Relaxed structures: Pm-3m Sr3BiN(110) on F-43m ZnS(110)

1 cell of Sr3BiN(110) on 2 of ZnS(110), with [001] along [001]; the film is strained by +3.1% and +3.1% in the plane and −1.2% along its normal. The learned potential PET-MAD placed the film on the substrate, for up to three pairs of terminations. DFT then relaxed up to 6 Å on each side of the interface, with the rest of the substrate held and the rest of the film rigid, and the same atoms of each slab alone.

The interface (6 Bi, 6 N, 20 S, 18 Sr and 20 Zn atoms), relaxed in r2SCAN+rVV10:
70
Lattice="0 5.3705 0 -7.595 0 0 0 0 53.76" pbc="T T F"
S -3.799 4.121 6.95
S -0.002 4.121 6.95
Zn -5.699 3.067 7.515
Zn -1.902 3.067 7.515
Zn -7.593 5.366 8.89
Zn -3.796 5.366 8.89
S -5.695 1.343 8.992
S -1.898 1.343 8.992
S -7.594 4.047 10.849
S -3.796 4.047 10.849
Zn -5.695 2.696 10.898
Zn -1.898 2.696 10.898
Zn -3.798 0 12.769
Zn 0 0 12.769
S -5.696 1.343 12.769
S -1.899 1.343 12.769
Zn -5.696 2.685 14.668
Zn -1.899 2.685 14.668
S -3.798 4.028 14.668
S 0 4.028 14.668
Zn -3.798 0 16.566
Zn 0 0 16.566
S -5.696 1.343 16.566
S -1.899 1.343 16.566
Zn -5.696 2.685 18.465
Zn -1.899 2.685 18.465
S -3.798 4.028 18.465
S 0 4.028 18.465
Zn -0.002 0.046 20.304
S -5.675 1.331 20.346
S -1.927 1.338 20.375
Zn -3.805 5.294 20.443
S -7.57 3.975 22.149
Zn -5.573 2.671 22.215
Zn -2.007 2.772 22.206
S -3.823 4.122 22.441
Zn -0.149 0.28 23.577
S -5.781 1.364 24.194
S -1.662 1.729 24.258
Zn -3.609 1.092 25.119
Sr -5.601 3.966 25.694
Sr -0.192 1.356 27.06
N -7.377 4.096 27.272
Bi -3.946 1.303 27.668
Sr -1.97 4.029 28.917
Sr -5.832 4.044 29.229
Bi -0.004 1.337 30.912
N -3.737 3.996 30.914
Sr -3.7 1.329 31.004
Sr -5.631 4.008 32.724
Sr -1.834 4.008 32.724
Sr -7.53 1.322 34.543
Bi -3.732 1.322 34.543
N -7.53 4.008 34.543
Sr -5.631 4.008 36.362
Sr -1.834 4.008 36.362
Bi -7.53 1.322 38.181
Sr -3.732 1.322 38.181
N -3.732 4.008 38.181
Sr -5.631 4.008 40
Sr -1.834 4.008 40
Sr -7.53 1.322 41.82
Bi -3.732 1.322 41.82
N -7.53 4.008 41.82
Sr -1.975 4.007 43.437
Sr -5.819 4.008 43.897
Sr -3.896 1.326 45.41
Bi -0.105 1.327 45.366
N -3.531 4.005 45.406
Sr -1.684 4.01 46.839

The strained slab of Pm-3m Sr3BiN(110) alone (6 Bi, 6 N and 18 Sr atoms), relaxed in r2SCAN+rVV10:
30
Lattice="0 5.3705 0 -7.595 0 0 0 0 34.56" pbc="T T F"
Sr -5.48 3.981 6.807
N -7.347 3.975 8.25
Bi -3.972 1.295 8.267
Sr -0.104 1.299 8.272
Sr -2.074 3.982 9.744
Sr -5.824 3.981 10.217
Sr -3.71 1.295 11.827
Bi -0.035 1.294 11.833
N -3.743 3.978 11.807
Sr -5.635 3.979 13.627
Sr -1.838 3.979 13.627
Sr -7.534 1.293 15.446
Bi -3.737 1.293 15.446
N -7.534 3.979 15.446
Sr -5.635 3.979 17.266
Sr -1.838 3.979 17.266
Bi -7.534 1.293 19.085
Sr -3.737 1.293 19.085
N -3.737 3.979 19.085
Sr -5.635 3.979 20.904
Sr -1.838 3.979 20.904
Sr -7.534 1.293 22.723
Bi -3.737 1.293 22.723
N -7.534 3.979 22.723
Sr -1.979 3.978 24.34
Sr -5.823 3.979 24.8
Sr -3.9 1.297 26.313
Bi -0.109 1.298 26.27
N -3.535 3.976 26.31
Sr -1.688 3.981 27.743
